Relaxed point defects in Ba2Sn (Pnma)

Each is one defect in a periodic cell, named by the atoms that it adds and removes. Nearby atoms may have rearranged, and its site needn't be the most stable one. Unless it was free, the lattice is the bulk crystal's, which may come from another functional.

One Sn vacancy (Ba32Sn15, charge +4), relaxed in r2SCAN:
47
Lattice="-8.8164 0 10.6555 -8.8164 0 -10.6555 -8.8164 -11.3462 0" pbc="T T T"
Ba -14.639 -7.034 -9.839
Ba -17.358 -9.949 -8.604
Ba -13.036 -4.124 -7.237
Sn -15.308 -7.085 -6.401
Sn -6.512 -1.402 -6.421
Ba -10.046 -1.393 -6.178
Ba -7.403 -4.264 -4.559
Ba -16.268 -4.247 -4.535
Ba -15.961 -9.934 -4.425
Sn -10.999 -4.178 -4.189
Sn -19.623 -9.93 -4.131
Ba -13.45 -1.369 -3.506
Ba -13.276 -6.869 -3.447
Ba -4.473 -1.645 -3.428
Ba -9.219 -1.571 -2.06
Ba -18.036 -6.95 -2.049
Ba -8.957 -6.831 -1.886
Sn -15.448 -4.42 -1.101
Sn -6.614 -4.077 -1.119
Ba -20.877 -9.921 -0.85
Ba -11.118 -9.904 -0.829
Ba -11.951 -4.228 -0.775
Ba -14.553 -7.271 0.779
Ba -14.594 -1.482 0.814
Ba -5.751 -1.252 0.786
Sn -19.862 -7.15 1.06
Sn -11.028 -7.055 1.132
Sn -2.234 -1.427 1.13
Sn -11.016 -1.349 1.055
Ba -17.44 -4.417 1.893
Ba -8.629 -4.091 1.87
Ba -17.621 -9.937 2.102
Ba -21.877 -9.931 3.322
Ba -13.033 -4.422 3.42
Ba -12.973 -9.931 3.576
Sn -15.5 -7.17 4.155
Sn -6.681 -1.353 4.164
Ba -10.023 -7.112 4.467
Ba -19.106 -7.031 4.507
Ba -10.329 -1.481 4.506
Ba -16.512 -9.94 6.186
Sn -20.069 -9.94 6.387
Sn -11.033 -4.35 6.463
Ba -13.443 -7.16 7.155
Ba -8.96 -1.647 8.796
Sn -15.654 -9.929 9.581
Ba -11.935 -4.266 9.89

One Sn vacancy (Ba32Sn15, charge +2), relaxed in r2SCAN:
47
Lattice="-8.8164 0 10.6555 -8.8164 0 -10.6555 -8.8164 -11.3462 0" pbc="T T T"
Ba -14.574 -7.075 -9.809
Ba -17.421 -9.939 -8.737
Ba -13.023 -4.188 -7.222
Sn -15.397 -7.088 -6.406
Sn -6.569 -1.408 -6.407
Ba -10.095 -1.39 -6.19
Ba -7.435 -4.294 -4.517
Ba -16.282 -4.24 -4.512
Ba -16.092 -9.924 -4.4
Sn -19.694 -9.933 -4.177
Sn -10.995 -4.194 -4.205
Ba -13.311 -6.922 -3.504
Ba -4.513 -1.59 -3.473
Ba -13.441 -1.387 -3.464
Ba -17.953 -6.931 -1.992
Ba -9.129 -1.584 -2.011
Ba -8.982 -7.034 -1.869
Sn -24.296 -9.929 -1.1
Sn -15.446 -4.303 -1.109
Sn -6.634 -4.186 -1.106
Ba -11.721 -9.916 -0.852
Ba -20.719 -9.928 -0.841
Ba -11.926 -4.26 -0.8
Ba -14.584 -7.166 0.81
Ba -14.536 -1.439 0.846
Ba -5.8 -1.343 0.826
Sn -19.816 -7.105 1.072
Sn -11.05 -7.11 1.096
Sn -10.967 -1.406 1.071
Sn -2.259 -1.397 1.105
Ba -17.442 -4.282 1.88
Ba -8.623 -4.219 1.886
Ba -17.529 -9.932 1.988
Ba -21.871 -9.914 3.417
Ba -12.991 -9.94 3.516
Ba -13.03 -4.33 3.453
Sn -15.441 -7.145 4.186
Sn -6.641 -1.387 4.189
Ba -10.113 -7.111 4.466
Ba -18.994 -7.046 4.478
Ba -10.21 -1.45 4.489
Ba -16.389 -9.943 6.176
Sn -19.936 -9.923 6.396
Sn -11.018 -4.318 6.455
Ba -13.432 -7.16 7.224
Ba -8.99 -1.472 8.794
Ba -11.936 -4.237 9.862

One Sn vacancy (Ba32Sn15, charge +3, atomic moments summing to 0.2 μB), relaxed in r2SCAN:
47
Lattice="-8.8164 0 10.6555 -8.8164 0 -10.6555 -8.8164 -11.3462 0" pbc="T T T"
Ba -14.643 -7.038 -9.816
Ba -17.369 -9.945 -8.618
Ba -13.029 -4.144 -7.22
Sn -15.337 -7.088 -6.395
Sn -6.522 -1.402 -6.402
Ba -10.05 -1.396 -6.192
Ba -7.401 -4.267 -4.551
Ba -16.276 -4.262 -4.532
Ba -15.959 -9.93 -4.408
Sn -10.99 -4.173 -4.195
Sn -19.639 -9.932 -4.148
Ba -13.271 -6.878 -3.468
Ba -13.454 -1.377 -3.504
Ba -4.468 -1.63 -3.441
Ba -18.027 -6.95 -2.036
Ba -9.2 -1.566 -2.047
Ba -8.96 -6.861 -1.88
Sn -15.447 -4.402 -1.107
Sn -6.624 -4.089 -1.112
Ba -20.861 -9.926 -0.854
Ba -11.17 -9.909 -0.836
Ba -11.948 -4.23 -0.782
Ba -14.544 -7.251 0.792
Ba -14.605 -1.476 0.834
Ba -5.746 -1.263 0.807
Sn -19.859 -7.148 1.054
Sn -11.026 -7.058 1.12
Sn -11.023 -1.362 1.056
Sn -2.228 -1.431 1.125
Ba -17.45 -4.396 1.883
Ba -8.631 -4.104 1.875
Ba -17.611 -9.934 2.053
Ba -21.883 -9.919 3.351
Ba -13.029 -4.389 3.431
Ba -12.967 -9.936 3.568
Sn -15.495 -7.166 4.16
Sn -6.685 -1.367 4.168
Ba -10.045 -7.108 4.461
Ba -19.091 -7.037 4.495
Ba -10.302 -1.472 4.5
Ba -16.494 -9.945 6.184
Sn -20.044 -9.931 6.375
Sn -11.028 -4.351 6.462
Ba -13.442 -7.164 7.168
Ba -8.973 -1.625 8.795
Sn -15.641 -9.924 9.572
Ba -11.945 -4.266 9.885

One Ba vacancy (Ba31Sn16, charge -2), relaxed in r2SCAN:
47
Lattice="-8.8164 0 10.6555 -8.8164 0 -10.6555 -8.8164 -11.3462 0" pbc="T T T"
Ba -14.841 -7.268 -9.715
Ba -13.053 -4.138 -7.245
Ba -9.839 -1.188 -6.422
Sn -15.13 -6.999 -6.233
Ba -16.063 -9.937 -4.495
Ba -7.424 -4.299 -4.471
Ba -16.261 -4.225 -4.461
Sn -19.712 -9.941 -4.25
Sn -10.964 -4.068 -4.293
Sn -11.152 -9.941 -4.129
Ba -13.41 -1.268 -3.544
Ba -13.328 -7.052 -3.224
Ba -4.509 -1.475 -3.231
Ba -17.827 -7.139 -1.978
Ba -9.011 -1.372 -1.99
Ba -8.98 -7.02 -1.863
Sn -24.205 -9.925 -1.323
Sn -15.327 -9.919 -1.059
Sn -6.647 -4.28 -1.046
Sn -15.509 -4.215 -1.038
Ba -20.74 -9.932 -0.859
Ba -11.979 -4.055 -0.918
Ba -11.522 -9.905 -0.594
Ba -14.587 -7.095 0.843
Ba -5.769 -1.418 0.83
Ba -14.851 -1.244 0.947
Sn -11.1 -6.828 1.024
Sn -2.28 -1.635 1.033
Sn -19.916 -7.173 1.088
Sn -11.096 -1.355 1.101
Ba -17.476 -9.927 1.882
Ba -17.53 -4.422 1.901
Ba -8.706 -4.088 1.873
Ba -13.033 -4.358 3.398
Ba -21.857 -9.935 3.467
Ba -13.068 -9.937 3.46
Ba -9.836 -7.325 4.224
Sn -15.57 -7.133 4.196
Sn -6.734 -1.373 4.194
Sn -15.133 -1.512 4.415
Ba -19.21 -7.059 4.523
Ba -10.367 -1.452 4.526
Ba -16.497 -9.929 6.113
Sn -10.973 -4.469 6.352
Ba -13.394 -7.248 7.117
Ba -8.978 -1.442 8.802
Ba -11.919 -4.426 9.753

One interstitial Sn atom (Ba32Sn17, charge +2), relaxed in r2SCAN:
49
Lattice="-8.8164 0 10.6555 -8.8164 0 -10.6555 -8.8164 -11.3462 0" pbc="T T T"
Ba -14.522 -7.081 -9.793
Ba -17.411 -9.911 -8.731
Ba -12.986 -4.146 -7.189
Sn -15.351 -7.011 -6.451
Sn -6.544 -1.518 -6.425
Ba -10.057 -1.398 -6.119
Ba -15.934 -9.944 -4.612
Ba -7.38 -4.337 -4.533
Ba -16.19 -4.197 -4.526
Sn -10.999 -4.256 -4.193
Sn -19.486 -9.933 -3.96
Ba -13.336 -7.068 -3.479
Ba -4.534 -1.489 -3.447
Ba -13.424 -1.439 -3.361
Ba -17.886 -6.613 -2.016
Ba -9.086 -1.942 -1.998
Ba -8.968 -7.005 -1.85
Sn -17.782 -9.952 -1.442
Sn -15 -9.887 -1.223
Sn -24.436 -9.909 -1.081
Sn -6.525 -4.282 -1.104
Sn -15.43 -4.191 -1.092
Ba -11.555 -9.902 -0.876
Ba -11.968 -4.321 -0.787
Ba -20.958 -9.95 -0.72
Ba -5.759 -1.397 0.837
Ba -14.618 -7.083 0.86
Ba -14.563 -1.429 0.885
Sn -19.766 -7.114 1.052
Sn -10.998 -1.486 1.064
Sn -11.033 -7.099 1.18
Sn -2.201 -1.374 1.177
Ba -17.479 -9.953 1.938
Ba -8.567 -4.281 1.875
Ba -17.404 -4.204 1.916
Ba -21.79 -9.929 3.38
Ba -12.939 -9.913 3.501
Ba -12.967 -4.341 3.479
Sn -6.538 -1.35 4.245
Sn -15.35 -7.166 4.262
Ba -18.949 -7.059 4.467
Ba -10.041 -7.087 4.527
Ba -10.141 -1.458 4.459
Ba -16.376 -9.927 6.182
Sn -19.886 -9.947 6.321
Sn -10.976 -4.271 6.472
Ba -13.396 -7.055 7.315
Ba -8.988 -1.457 8.778
Ba -11.857 -4.191 9.902

One interstitial Sn atom (Ba32Sn17, charge +4), relaxed in r2SCAN:
49
Lattice="-8.8164 0 10.6555 -8.8164 0 -10.6555 -8.8164 -11.3462 0" pbc="T T T"
Ba -14.585 -7.112 -9.802
Ba -17.467 -9.955 -8.702
Ba -13.056 -3.983 -7.18
Sn -15.209 -6.999 -6.418
Ba -9.938 -1.429 -6.169
Ba -7.375 -4.396 -4.567
Ba -15.935 -9.946 -4.512
Ba -16.199 -4.157 -4.516
Sn -10.976 -4.205 -4.236
Sn -19.506 -9.942 -3.891
Ba -13.33 -6.987 -3.403
Ba -13.381 -1.476 -3.412
Ba -4.487 -1.542 -3.424
Ba -8.937 -1.892 -2.21
Ba -17.751 -6.712 -2.059
Ba -8.986 -7.03 -1.872
Sn -18.04 -10.011 -1.098
Sn -15.203 -9.875 -1.116
Sn -6.523 -4.322 -1.132
Sn -15.333 -4.191 -1.097
Ba -21.253 -9.896 -0.872
Ba -11.682 -9.923 -0.817
Ba -11.825 -4.209 -0.812
Ba -14.464 -1.418 0.845
Ba -5.843 -1.402 0.806
Sn -10.693 -1.083 0.751
Sn -19.671 -7.356 0.867
Ba -14.489 -7.079 0.851
Sn -10.946 -7.025 1.187
Sn -2.258 -1.439 1.194
Ba -17.338 -4.278 1.875
Ba -8.53 -4.236 1.851
Ba -17.313 -9.835 2.257
Ba -21.836 -9.913 3.362
Ba -13.018 -4.535 3.536
Ba -12.956 -9.976 3.618
Sn -15.409 -7.208 4.232
Sn -15.243 -1.519 4.202
Sn -6.619 -1.308 4.259
Ba -19.147 -7.035 4.445
Ba -10.266 -1.447 4.394
Ba -9.912 -7.095 4.526
Sn -19.962 -9.942 6.348
Ba -16.44 -9.938 6.263
Sn -10.952 -4.296 6.459
Ba -13.37 -7.013 7.246
Ba -9.018 -1.495 8.809
Sn -15.807 -9.942 9.633
Ba -11.849 -4.253 9.879

One interstitial Sn atom (Ba32Sn17, charge -2), relaxed in r2SCAN:
49
Lattice="-8.8164 0 10.6555 -8.8164 0 -10.6555 -8.8164 -11.3462 0" pbc="T T T"
Ba -14.623 -7.116 -9.774
Ba -17.403 -9.887 -8.618
Ba -13.057 -4.25 -7.285
Sn -15.585 -7.15 -6.421
Sn -6.683 -1.347 -6.394
Ba -10.233 -1.4 -6.175
Ba -16.237 -4.341 -4.48
Ba -7.374 -4.188 -4.483
Sn -20.201 -9.955 -4.322
Ba -16.624 -9.941 -4.293
Sn -10.997 -4.224 -4.2
Ba -13.242 -7.193 -3.657
Ba -4.443 -1.31 -3.559
Ba -13.411 -1.481 -3.413
Ba -8.91 -6.949 -1.913
Sn -14.27 -9.882 -1.775
Ba -17.927 -6.874 -1.81
Ba -9.138 -1.681 -1.813
Sn -15.484 -4.257 -1.053
Sn -6.623 -4.224 -1.055
Sn -24.293 -9.903 -1.027
Ba -11.087 -9.9 -0.926
Ba -20.449 -9.92 -0.8
Ba -12.01 -4.359 -0.806
Sn -16.858 -9.956 -0.684
Ba -5.817 -1.156 0.632
Ba -14.67 -7.361 0.662
Ba -14.653 -1.371 0.872
Sn -10.984 -7.073 1.103
Sn -2.149 -1.42 1.095
Sn -19.973 -6.959 1.227
Sn -11.187 -1.582 1.192
Ba -8.608 -4.264 1.934
Ba -17.433 -4.226 1.926
Ba -17.772 -10.02 2.428
Ba -13.041 -9.955 3.227
Ba -13.077 -4.255 3.352
Ba -21.967 -9.901 3.546
Sn -15.308 -7.031 4.219
Sn -6.578 -1.501 4.181
Ba -10.317 -7.092 4.493
Ba -18.799 -6.969 4.505
Ba -10.127 -1.543 4.511
Sn -19.499 -9.923 6.188
Ba -15.924 -9.944 6.18
Sn -11.005 -4.278 6.472
Ba -13.404 -7.052 7.275
Ba -8.922 -1.528 8.716
Ba -11.953 -4.167 9.866

One interstitial Sn atom (Ba32Sn17, charge +1, atomic moments summing to 0.4 μB), relaxed in r2SCAN:
49
Lattice="-8.8164 0 10.6555 -8.8164 0 -10.6555 -8.8164 -11.3462 0" pbc="T T T"
Ba -14.524 -7.075 -9.772
Ba -17.424 -9.902 -8.73
Ba -12.983 -4.188 -7.197
Sn -15.369 -7.017 -6.435
Sn -6.536 -1.512 -6.422
Ba -10.048 -1.416 -6.13
Ba -15.952 -9.946 -4.619
Ba -7.386 -4.329 -4.516
Ba -16.194 -4.197 -4.518
Sn -10.996 -4.264 -4.197
Sn -19.545 -9.947 -4.016
Ba -13.334 -7.08 -3.472
Ba -4.527 -1.464 -3.434
Ba -13.4 -1.437 -3.369
Ba -17.861 -6.661 -1.974
Ba -9.09 -1.915 -1.97
Ba -8.968 -7.011 -1.846
Sn -17.77 -9.972 -1.516
Sn -14.967 -9.891 -1.269
Sn -24.417 -9.913 -1.075
Sn -6.534 -4.292 -1.095
Sn -15.425 -4.195 -1.084
Ba -11.577 -9.91 -0.88
Ba -11.969 -4.315 -0.789
Ba -20.922 -9.932 -0.721
Ba -5.748 -1.385 0.832
Ba -14.594 -7.105 0.859
Ba -14.565 -1.426 0.887
Sn -19.805 -7.048 1.098
Sn -11.023 -1.501 1.09
Sn -11.025 -7.097 1.178
Sn -2.188 -1.379 1.171
Ba -17.499 -9.941 1.865
Ba -8.591 -4.273 1.886
Ba -17.42 -4.228 1.916
Ba -21.789 -9.922 3.379
Ba -12.932 -9.917 3.549
Ba -12.967 -4.324 3.47
Sn -6.539 -1.345 4.245
Sn -15.338 -7.158 4.272
Ba -18.925 -7.068 4.466
Ba -10.052 -7.068 4.532
Ba -10.14 -1.451 4.457
Ba -16.378 -9.929 6.182
Sn -19.886 -9.941 6.323
Sn -10.975 -4.254 6.472
Ba -13.379 -7.059 7.309
Ba -8.979 -1.462 8.783
Ba -11.872 -4.192 9.891

One interstitial Sn atom (Ba32Sn17, charge +3, atomic moments summing to 0.4 μB), loosely relaxed in r2SCAN:
49
Lattice="-8.8164 0 10.6555 -8.8164 0 -10.6555 -8.8164 -11.3462 0" pbc="T T T"
Ba -14.567 -7.092 -9.786
Ba -17.435 -9.946 -8.707
Ba -13.033 -4.047 -7.186
Sn -15.272 -7.01 -6.416
Ba -9.978 -1.421 -6.175
Ba -7.364 -4.379 -4.571
Ba -15.965 -9.948 -4.533
Ba -16.217 -4.173 -4.521
Sn -10.991 -4.219 -4.235
Sn -19.519 -9.955 -3.926
Ba -13.333 -7.021 -3.427
Ba -13.393 -1.465 -3.399
Ba -4.495 -1.504 -3.432
Ba -8.964 -1.92 -2.211
Ba -17.79 -6.729 -2.013
Ba -8.975 -7.037 -1.862
Sn -15.126 -9.885 -1.156
Sn -17.966 -10.037 -1.15
Sn -6.528 -4.314 -1.135
Sn -15.352 -4.198 -1.098
Ba -21.156 -9.859 -0.828
Ba -11.624 -9.918 -0.833
Ba -11.852 -4.24 -0.809
Ba -5.834 -1.399 0.81
Sn -10.736 -1.178 0.785
Ba -14.51 -7.08 0.851
Ba -14.451 -1.426 0.863
Sn -19.747 -7.207 0.988
Sn -10.973 -7.042 1.189
Sn -2.25 -1.428 1.179
Ba -17.368 -4.252 1.875
Ba -8.544 -4.238 1.853
Ba -17.358 -9.838 2.181
Ba -21.829 -9.885 3.382
Ba -13.012 -4.495 3.524
Ba -12.949 -9.969 3.59
Sn -15.4 -7.206 4.241
Sn -15.271 -1.513 4.211
Sn -6.614 -1.323 4.253
Ba -10.245 -1.445 4.387
Ba -9.959 -7.099 4.53
Ba -19.076 -7.037 4.477
Sn -19.932 -9.951 6.344
Ba -16.422 -9.944 6.251
Sn -10.963 -4.289 6.461
Ba -13.386 -7.029 7.254
Ba -9 -1.488 8.804
Sn -15.739 -9.94 9.629
Ba -11.863 -4.236 9.875

One interstitial Sn atom (Ba32Sn17, charge -1, atomic moments summing to 0.5 μB), relaxed in r2SCAN:
49
Lattice="-8.8164 0 10.6555 -8.8164 0 -10.6555 -8.8164 -11.3462 0" pbc="T T T"
Ba -14.615 -7.106 -9.783
Ba -17.384 -9.904 -8.607
Ba -13.059 -4.275 -7.259
Sn -15.54 -7.148 -6.403
Sn -6.677 -1.357 -6.406
Ba -10.243 -1.421 -6.198
Ba -16.23 -4.33 -4.487
Ba -7.378 -4.196 -4.503
Sn -20.169 -9.96 -4.329
Ba -16.603 -9.949 -4.328
Sn -11.003 -4.238 -4.19
Ba -13.264 -7.202 -3.574
Ba -4.451 -1.342 -3.555
Ba -13.415 -1.472 -3.43
Ba -8.908 -6.924 -1.915
Ba -17.974 -6.838 -1.86
Ba -9.149 -1.658 -1.906
Sn -14.326 -9.939 -1.696
Sn -15.47 -4.277 -1.058
Sn -6.626 -4.198 -1.069
Sn -24.312 -9.904 -1.013
Ba -11.066 -9.898 -0.916
Ba -20.503 -9.922 -0.808
Ba -11.99 -4.327 -0.802
Sn -16.916 -9.903 -0.712
Ba -14.652 -7.343 0.707
Ba -5.809 -1.206 0.706
Ba -14.62 -1.383 0.864
Sn -10.996 -7.061 1.09
Sn -2.168 -1.413 1.079
Sn -19.952 -6.98 1.209
Sn -11.11 -1.525 1.161
Ba -17.43 -4.242 1.912
Ba -8.611 -4.25 1.919
Ba -17.753 -9.96 2.482
Ba -13.027 -9.952 3.234
Ba -13.059 -4.268 3.363
Ba -21.953 -9.9 3.529
Sn -15.335 -7.055 4.206
Sn -6.573 -1.489 4.185
Ba -10.284 -7.097 4.476
Ba -18.845 -6.966 4.517
Ba -10.11 -1.535 4.514
Sn -19.528 -9.926 6.208
Ba -15.952 -9.943 6.197
Sn -11.009 -4.291 6.47
Ba -13.403 -7.07 7.256
Ba -8.924 -1.539 8.723
Ba -11.958 -4.174 9.867

One interstitial Ba atom (Ba33Sn16, charge +2), relaxed in r2SCAN:
49
Lattice="-8.8164 0 10.6555 -8.8164 0 -10.6555 -8.8164 -11.3462 0" pbc="T T T"
Ba -14.49 -7.122 -9.826
Ba -17.466 -9.479 -8.5
Ba -13.093 -4.193 -7.234
Sn -6.606 -1.407 -6.574
Sn -15.473 -7.074 -6.399
Ba -10.3 -1.398 -6.149
Ba -16.356 -9.913 -4.471
Ba -7.538 -4.278 -4.493
Ba -16.184 -4.263 -4.392
Sn -19.896 -9.903 -4.258
Sn -11.072 -4.279 -4.269
Ba -4.684 -1.414 -3.469
Ba -13.412 -7.157 -3.427
Ba -13.459 -1.421 -3.315
Ba -8.953 -1.444 -2.09
Ba -8.993 -7.222 -1.815
Ba -17.811 -6.961 -1.828
Sn -15.494 -9.837 -1.125
Sn -6.67 -4.365 -1.146
Sn -24.205 -10.091 -0.891
Ba -20.503 -9.919 -0.873
Ba -11.718 -4.275 -0.884
Sn -15.425 -4.069 -0.914
Ba -11.954 -9.955 -0.755
Ba -14.536 -7.057 0.814
Ba -16.903 -1.38 0.83
Ba -6.217 -1.429 0.839
Ba -13.672 -1.444 0.987
Sn -10.383 -1.441 0.955
Sn -19.846 -7.134 1.163
Sn -11.06 -7.063 1.159
Sn -2.581 -1.436 1.154
Ba -8.595 -4.415 1.936
Ba -17.398 -9.791 1.956
Ba -17.51 -4.661 2.129
Ba -13.082 -9.969 3.413
Ba -21.899 -9.779 3.498
Ba -13.098 -4.4 3.507
Sn -15.446 -7.106 4.244
Ba -10.158 -1.418 4.362
Sn -6.622 -1.411 4.372
Ba -19.026 -7.167 4.609
Ba -10.263 -7.008 4.611
Ba -16.174 -9.924 6.268
Sn -19.844 -9.999 6.472
Sn -11.038 -4.183 6.476
Ba -13.422 -7.036 7.258
Ba -9.302 -1.427 8.237
Ba -11.959 -4.227 9.888

Sn in place of one Ba atom (Ba31Sn17, charge +2), relaxed in r2SCAN:
48
Lattice="-8.8164 0 10.6555 -8.8164 0 -10.6555 -8.8164 -11.3462 0" pbc="T T T"
Ba -14.603 -7.1 -9.738
Ba -17.413 -9.924 -8.62
Ba -12.96 -4.212 -7.257
Sn -15.531 -7.452 -6.254
Sn -6.75 -1.067 -6.248
Ba -10.205 -1.377 -6.14
Sn -16.475 -9.938 -4.588
Ba -16.237 -4.286 -4.486
Ba -7.474 -4.245 -4.481
Sn -11.023 -4.262 -4.273
Sn -19.573 -9.927 -4.13
Ba -13.471 -7.35 -3.432
Ba -13.392 -1.504 -3.374
Ba -4.667 -1.201 -3.431
Ba -17.795 -7.179 -2.042
Ba -8.993 -1.336 -2.039
Ba -9.009 -7.103 -1.878
Sn -15.427 -9.946 -1.51
Sn -24.267 -9.912 -1.07
Sn -6.625 -4.27 -1.108
Sn -15.451 -4.247 -1.081
Ba -11.891 -4.283 -0.889
Ba -20.765 -9.921 -0.766
Ba -11.674 -9.936 -0.818
Ba -14.596 -7.114 0.753
Ba -5.765 -1.413 0.771
Ba -14.643 -1.402 0.905
Sn -19.839 -7.091 1.076
Sn -11.049 -7.094 1.137
Sn -11.048 -1.431 1.094
Sn -2.215 -1.433 1.127
Ba -17.513 -9.922 1.774
Ba -8.728 -4.182 1.832
Ba -17.529 -4.352 1.863
Ba -12.975 -4.277 3.406
Ba -12.978 -9.916 3.48
Ba -21.888 -9.948 3.571
Sn -15.375 -7.073 4.195
Sn -6.508 -1.437 4.215
Ba -18.947 -7.104 4.503
Ba -10.168 -7.116 4.523
Ba -10.09 -1.399 4.495
Ba -16.249 -9.926 6.143
Sn -19.734 -9.941 6.45
Sn -10.998 -4.253 6.378
Ba -13.404 -6.997 7.264
Ba -8.998 -1.424 8.764
Ba -11.865 -4.227 9.759

Sn in place of one Ba atom (Ba31Sn17, charge -2), relaxed in r2SCAN:
48
Lattice="-8.8164 0 10.6555 -8.8164 0 -10.6555 -8.8164 -11.3462 0" pbc="T T T"
Ba -14.562 -7.042 -9.854
Ba -17.413 -9.914 -8.671
Ba -12.949 -4.213 -7.224
Sn -15.304 -7.195 -6.468
Sn -6.518 -1.294 -6.471
Ba -10.007 -1.104 -6.075
Sn -16.084 -9.917 -5.21
Ba -16.208 -4.357 -4.464
Ba -7.401 -4.15 -4.476
Sn -10.926 -4.117 -4.323
Sn -20.331 -9.934 -4.102
Ba -13.429 -1.484 -3.467
Ba -13.684 -7.694 -3.423
Ba -4.87 -0.821 -3.432
Ba -17.782 -7.461 -2.024
Ba -8.993 -1.072 -2.027
Ba -9.015 -7.068 -1.917
Sn -15.483 -4.303 -1.073
Sn -6.627 -4.239 -1.105
Sn -24.427 -9.915 -1.019
Ba -11.879 -4.302 -0.964
Sn -15.289 -9.944 -0.866
Ba -20.956 -9.935 -0.744
Ba -11.645 -9.926 -0.676
Ba -14.611 -1.466 0.793
Ba -14.575 -7.063 0.884
Ba -5.734 -1.49 0.882
Sn -19.808 -7.097 1.042
Sn -11.024 -1.451 1.056
Sn -11.001 -7.038 1.196
Sn -2.16 -1.478 1.176
Ba -17.48 -9.959 1.935
Ba -17.517 -4.301 1.934
Ba -8.691 -4.235 1.915
Ba -13.165 -9.91 3.415
Ba -12.956 -4.311 3.415
Ba -21.778 -9.931 3.481
Sn -6.688 -1.484 4.244
Sn -15.517 -7.022 4.253
Ba -19.065 -7.069 4.534
Ba -10.24 -1.447 4.527
Ba -9.984 -7.394 4.601
Ba -16.118 -9.927 6.198
Sn -10.922 -4.398 6.317
Sn -19.681 -9.934 6.497
Ba -13.436 -7.009 7.193
Ba -9.009 -1.431 8.728
Ba -11.832 -4.203 9.682

Sn in place of one Ba atom (Ba31Sn17, charge -4), loosely relaxed in r2SCAN:
48
Lattice="-8.8164 0 10.6555 -8.8164 0 -10.6555 -8.8164 -11.3462 0" pbc="T T T"
Ba -14.568 -7.038 -9.884
Ba -17.378 -9.924 -8.638
Ba -12.968 -4.274 -7.222
Sn -15.329 -7.017 -6.539
Ba -9.958 -1.075 -6.061
Sn -16.077 -9.872 -5.295
Ba -16.297 -4.342 -4.46
Ba -7.362 -4.185 -4.493
Sn -10.884 -4.116 -4.351
Sn -20.401 -9.968 -4.102
Ba -13.745 -7.655 -3.483
Ba -13.415 -1.569 -3.473
Ba -4.953 -0.743 -3.493
Ba -8.958 -1.032 -2.069
Ba -17.763 -7.437 -1.982
Ba -9.008 -7.143 -1.944
Sn -15.425 -4.299 -1.097
Sn -6.676 -4.251 -1.109
Sn -24.389 -9.962 -0.973
Ba -11.77 -4.329 -0.975
Sn -15.304 -9.914 -0.779
Ba -20.922 -9.922 -0.73
Ba -11.724 -9.939 -0.708
Ba -14.471 -1.513 0.799
Ba -14.528 -7.021 0.934
Ba -5.833 -1.528 0.898
Sn -19.819 -7.039 1.039
Sn -10.931 -1.452 1.03
Sn -10.962 -7.078 1.173
Sn -2.208 -1.444 1.189
Ba -17.491 -9.908 1.975
Ba -8.663 -4.319 1.988
Ba -17.491 -4.201 1.952
Ba -13.181 -10 3.398
Ba -12.957 -4.304 3.424
Ba -21.938 -9.873 3.49
Sn -15.326 -1.432 4.121
Sn -15.484 -7.087 4.274
Sn -6.717 -1.472 4.281
Ba -19.025 -7.068 4.506
Ba -10.275 -1.406 4.52
Ba -9.987 -7.479 4.62
Ba -16.071 -9.959 6.238
Sn -10.969 -4.392 6.318
Sn -19.685 -9.895 6.497
Ba -13.421 -7.007 7.202
Ba -8.988 -1.414 8.788
Ba -11.897 -4.154 9.684

Sn in place of one Ba atom (Ba31Sn17, charge +1, atomic moments summing to 0.4 μB), relaxed in r2SCAN:
48
Lattice="-8.8164 0 10.6555 -8.8164 0 -10.6555 -8.8164 -11.3462 0" pbc="T T T"
Ba -14.617 -7.093 -9.764
Ba -17.411 -9.926 -8.605
Ba -12.992 -4.265 -7.233
Sn -15.531 -7.368 -6.29
Sn -6.748 -1.121 -6.302
Ba -10.2 -1.398 -6.159
Sn -16.427 -9.935 -4.601
Ba -16.258 -4.288 -4.48
Ba -7.464 -4.223 -4.488
Sn -11.022 -4.278 -4.276
Sn -19.564 -9.931 -4.166
Ba -13.513 -7.381 -3.42
Ba -13.384 -1.503 -3.39
Ba -4.703 -1.15 -3.434
Ba -17.763 -7.234 -2.041
Ba -8.961 -1.295 -2.048
Ba -9.009 -7.081 -1.904
Sn -15.365 -9.935 -1.341
Sn -24.271 -9.913 -1.08
Sn -15.449 -4.269 -1.082
Sn -6.62 -4.264 -1.113
Ba -11.89 -4.279 -0.897
Ba -20.762 -9.922 -0.776
Ba -11.706 -9.929 -0.762
Ba -14.568 -7.139 0.804
Ba -5.736 -1.405 0.806
Ba -14.651 -1.412 0.877
Sn -19.851 -7.093 1.068
Sn -11.015 -7.065 1.13
Sn -2.186 -1.451 1.117
Sn -11.054 -1.43 1.078
Ba -17.45 -9.944 1.793
Ba -8.708 -4.179 1.822
Ba -17.521 -4.359 1.862
Ba -13.031 -9.92 3.45
Ba -12.999 -4.259 3.408
Ba -21.916 -9.935 3.554
Sn -15.383 -7.065 4.237
Sn -6.527 -1.44 4.238
Ba -18.957 -7.12 4.492
Ba -10.166 -7.096 4.509
Ba -10.113 -1.392 4.481
Ba -16.265 -9.931 6.16
Sn -11.013 -4.232 6.371
Sn -19.76 -9.941 6.464
Ba -13.401 -6.999 7.254
Ba -9.008 -1.431 8.747
Ba -11.865 -4.231 9.753
